Relaxed structures: Pm-3m ScAl3(111) on Fm-3m ThO2(111)

4 cells of ScAl3(111) on 9 of ThO2(111), with [01-1] along [10-1]; the film is strained by +2.8% and +2.8% in the plane and −1.1% along its normal. The learned potential PET-MAD placed the film on the substrate, for up to three pairs of terminations. DFT then relaxed up to 6 Å on each side of the interface, with the rest of the substrate held and the rest of the film rigid, and the same atoms of each slab alone.

The interface (60 Al, 108 O, 20 Sc and 54 Th atoms), relaxed in r2SCAN+rVV10:
242
Lattice="11.8573 0 0 -5.9287 10.2688 0 0 0 43.2" pbc="T T F"
O 3.948 0.001 6.876
O 7.9 0.001 6.876
O 11.853 0.001 6.876
O 1.972 3.424 6.876
O 5.924 3.424 6.876
O 9.877 3.424 6.876
O -0.005 6.847 6.876
O 3.948 6.847 6.876
O 7.9 6.847 6.876
Th 1.973 1.14 7.612
Th 5.926 1.14 7.612
Th 9.878 1.14 7.612
Th -0.003 4.563 7.612
Th 3.95 4.563 7.612
Th 7.902 4.563 7.612
Th -1.979 7.986 7.612
Th 1.973 7.986 7.612
Th 5.926 7.986 7.612
O -0.001 2.284 8.453
O 3.951 2.284 8.453
O 7.904 2.284 8.453
O -1.977 5.707 8.453
O 1.975 5.707 8.453
O 5.928 5.707 8.453
O -3.954 9.13 8.453
O -0.001 9.13 8.453
O 3.951 9.13 8.453
O 1.976 1.141 9.963
O 5.929 1.141 9.963
O 9.881 1.141 9.963
O 0 4.563 9.963
O 3.953 4.563 9.963
O 7.905 4.563 9.963
O -1.976 7.986 9.963
O 1.976 7.986 9.963
O 5.929 7.986 9.963
Th -0.002 2.282 10.781
Th 3.95 2.282 10.781
Th 7.903 2.282 10.781
Th -1.978 5.705 10.781
Th 1.974 5.705 10.781
Th 5.927 5.705 10.781
Th -3.955 9.128 10.781
Th -0.002 9.128 10.781
Th 3.95 9.128 10.781
O 0 0 11.598
O 3.952 0 11.598
O 7.905 0 11.598
O -1.976 3.423 11.598
O 1.976 3.423 11.598
O 5.929 3.423 11.598
O -3.952 6.846 11.598
O 0 6.846 11.598
O 3.952 6.846 11.598
O 0 2.282 13.211
O 3.952 2.282 13.211
O 7.905 2.282 13.211
O -1.976 5.705 13.211
O 1.976 5.705 13.211
O 5.929 5.705 13.211
O -3.952 9.128 13.211
O 0 9.128 13.211
O 3.952 9.128 13.211
Th 0 0 14.018
Th 3.952 0 14.018
Th 7.905 0 14.018
Th -1.976 3.423 14.018
Th 1.976 3.423 14.018
Th 5.929 3.423 14.018
Th -3.952 6.846 14.018
Th 0 6.846 14.018
Th 3.952 6.846 14.018
O 1.976 1.141 14.825
O 5.929 1.141 14.825
O 9.881 1.141 14.825
O 0 4.564 14.825
O 3.952 4.564 14.825
O 7.905 4.564 14.825
O -1.976 7.987 14.825
O 1.976 7.987 14.825
O 5.929 7.987 14.825
O 0 0 16.438
O 3.952 0 16.438
O 7.905 0 16.438
O -1.976 3.423 16.438
O 1.976 3.423 16.438
O 5.929 3.423 16.438
O -3.952 6.846 16.438
O 0 6.846 16.438
O 3.952 6.846 16.438
Th 1.976 1.141 17.245
Th 5.929 1.141 17.245
Th 9.881 1.141 17.245
Th 0 4.564 17.245
Th 3.952 4.564 17.245
Th 7.905 4.564 17.245
Th -1.976 7.987 17.245
Th 1.976 7.987 17.245
Th 5.929 7.987 17.245
O 0 2.282 18.052
O 3.952 2.282 18.052
O 7.905 2.282 18.052
O -1.976 5.705 18.052
O 1.976 5.705 18.052
O 5.929 5.705 18.052
O -3.952 9.128 18.052
O 0 9.128 18.052
O 3.952 9.128 18.052
O 5.929 1.13 19.643
O 3.944 4.569 19.642
O 7.915 4.569 19.643
O 1.959 1.13 19.673
O 9.9 1.13 19.673
O 0.002 4.536 19.679
O -1.998 8 19.679
O 2.001 7.999 19.679
O 5.93 8.007 19.673
Th 0.001 2.286 20.475
Th 3.989 2.3 20.481
Th 7.87 2.302 20.482
Th -1.989 5.696 20.458
Th 1.992 5.696 20.457
Th 5.931 5.663 20.481
Th -3.946 9.124 20.477
Th 0.001 9.143 20.458
Th 3.949 9.125 20.475
O 5.929 3.423 21.175
O 0.004 6.844 21.209
O 3.971 0.066 21.301
O 7.891 0.067 21.299
O 2.046 3.402 21.3
O 9.816 3.401 21.299
O 4.006 6.796 21.3
O 7.857 6.797 21.301
O -5.927 10.268 21.353
O 0.003 2.436 22.836
O -1.928 5.728 22.799
O 1.937 5.728 22.801
O -3.816 9.049 22.839
O 3.82 9.048 22.836
O 0.003 9.074 22.799
O 4.145 2.385 23.04
O 7.716 2.391 23.037
O 5.935 5.486 23.04
Th 0.006 6.842 23.562
Th 0 0 23.654
Th 3.94 0.009 23.686
Th 7.923 0.013 23.683
Th 1.983 3.399 23.682
Th 9.879 3.401 23.682
Th 3.976 6.851 23.682
Th 7.891 6.851 23.686
Th 5.929 3.422 24.045
O 1.975 1.138 24.084
O 9.885 1.138 24.073
O 5.93 7.989 24.083
O 0.003 4.679 24.596
O -1.863 7.921 24.589
O 1.878 7.926 24.596
O 5.932 0.703 24.713
O 3.601 4.766 24.701
O 8.285 4.78 24.713
Al 0.026 4.761 26.45
Al -1.785 7.875 26.44
Al 1.819 7.864 26.45
Sc 3.132 5.037 26.748
Sc 5.953 0.145 26.761
Sc 8.778 5.039 26.761
Al 2.937 0.022 27.01
Al 8.98 0.012 27.001
Al 1.502 2.493 27.006
Al 7.444 2.547 27.044
Al 10.407 2.484 27
Al 4.52 7.719 27.006
Al 7.377 7.713 27.01
Al 4.481 2.561 27.061
Al 5.95 5.105 27.061
Sc -5.893 10.247 27.265
Sc 0.021 6.833 28.765
Al -1.45 4.273 29.235
Al 1.509 4.276 29.239
Al 2.979 6.823 29.238
Al 1.502 9.386 29.235
Al 5.962 1.709 29.294
Al 0.029 1.783 29.349
Al 4.496 4.248 29.289
Al 7.43 4.249 29.295
Al -2.927 6.805 29.251
Al -1.429 9.4 29.252
Sc 2.983 1.682 29.367
Sc 8.934 1.687 29.366
Sc 5.962 6.843 29.367
Al -4.337 9.348 29.351
Al 4.399 9.351 29.35
Al 1.517 0.833 31.639
Al 4.479 0.837 31.643
Al 7.446 0.833 31.639
Al 10.407 0.837 31.643
Sc 0.035 3.402 31.64
Al 2.998 3.397 31.644
Sc 5.964 3.402 31.64
Al 8.927 3.397 31.644
Al -1.447 5.968 31.639
Al 1.514 5.972 31.643
Al 4.482 5.968 31.639
Al 7.443 5.972 31.643
Sc -2.929 8.536 31.64
Al 0.034 8.532 31.644
Sc 3 8.536 31.64
Al 5.963 8.532 31.644
Sc -2.932 5.11 33.944
Sc 2.997 5.11 33.944
Sc -5.896 10.244 33.944
Sc 0.033 10.244 33.944
Al -1.435 2.553 33.995
Al 1.5 2.552 33.997
Al 4.493 2.553 33.995
Al 7.429 2.552 33.997
Al 0.033 5.097 33.995
Al 5.962 5.097 33.995
Al -4.4 7.687 33.995
Al -1.464 7.687 33.997
Al 1.529 7.687 33.995
Al 4.464 7.687 33.997
Al -2.931 10.232 33.995
Al 2.997 10.232 33.995
Sc 2.993 1.688 36.291
Sc 8.921 1.688 36.291
Sc 0.028 6.823 36.291
Sc 5.957 6.823 36.291
Al 0.029 1.729 36.354
Al 5.958 1.729 36.354
Al -1.409 4.235 36.352
Al 1.48 4.239 36.352
Al 4.519 4.235 36.352
Al 7.409 4.239 36.352
Al -2.935 6.863 36.354
Al 2.994 6.863 36.354
Al -4.374 9.369 36.352
Al -1.484 9.374 36.352
Al 1.555 9.369 36.352
Al 4.444 9.374 36.352

The strained slab of Pm-3m ScAl3(111) alone (60 Al and 20 Sc atoms), relaxed in r2SCAN+rVV10:
80
Lattice="11.8573 0 0 -5.9287 10.2688 0 0 0 23.04" pbc="T T F"
Al -1.39 2.568 6.742
Al 1.491 2.558 6.733
Al 4.539 2.568 6.742
Al 7.42 2.557 6.733
Al 0.042 5.047 6.742
Al 5.971 5.047 6.742
Al -4.354 7.702 6.742
Al -1.473 7.692 6.733
Al 1.575 7.702 6.742
Al 4.456 7.692 6.733
Al -2.922 10.181 6.742
Al 3.006 10.181 6.742
Sc -2.912 5.099 6.886
Sc 3.017 5.099 6.886
Sc -5.876 10.234 6.886
Sc 0.053 10.234 6.886
Al 0.049 1.709 9.156
Sc 3.014 1.678 9.182
Al 5.978 1.709 9.156
Sc 8.943 1.678 9.183
Al -1.401 4.227 9.153
Al 1.506 4.231 9.157
Al 4.528 4.227 9.153
Al 7.435 4.231 9.157
Al -2.915 6.843 9.156
Sc 0.05 6.812 9.183
Al 3.014 6.843 9.156
Sc 5.979 6.812 9.183
Al -4.365 9.361 9.153
Al -1.458 9.365 9.157
Al 1.563 9.361 9.153
Al 4.471 9.365 9.157
Al 1.534 0.82 11.517
Al 4.496 0.825 11.521
Al 7.463 0.82 11.517
Al 10.424 0.825 11.521
Sc 0.052 3.389 11.519
Al 3.015 3.385 11.523
Sc 5.981 3.389 11.519
Al 8.944 3.385 11.523
Al -1.43 5.955 11.517
Al 1.531 5.959 11.521
Al 4.499 5.955 11.517
Al 7.46 5.959 11.521
Sc -2.912 8.524 11.519
Al 0.051 8.519 11.523
Sc 3.017 8.524 11.519
Al 5.98 8.519 11.523
Sc -2.915 5.097 13.823
Sc 3.014 5.097 13.823
Sc -5.879 10.231 13.823
Sc 0.05 10.231 13.823
Al -1.419 2.54 13.874
Al 1.517 2.539 13.875
Al 4.51 2.54 13.874
Al 7.445 2.539 13.875
Al 0.05 5.084 13.873
Al 5.979 5.084 13.873
Al -4.383 7.674 13.874
Al -1.448 7.674 13.875
Al 1.546 7.674 13.874
Al 4.481 7.674 13.875
Al -2.914 10.219 13.873
Al 3.014 10.219 13.873
Al 0.046 1.716 16.232
Sc 3.01 1.675 16.169
Al 5.975 1.716 16.232
Sc 8.938 1.675 16.169
Al -1.393 4.222 16.23
Al 1.497 4.226 16.231
Al 4.536 4.222 16.23
Al 7.425 4.226 16.231
Sc 0.045 6.81 16.169
Sc 5.974 6.81 16.169
Al -2.918 6.851 16.232
Al 3.01 6.851 16.232
Al -4.357 9.357 16.23
Al -1.468 9.361 16.231
Al 1.572 9.357 16.23
Al 4.461 9.361 16.231
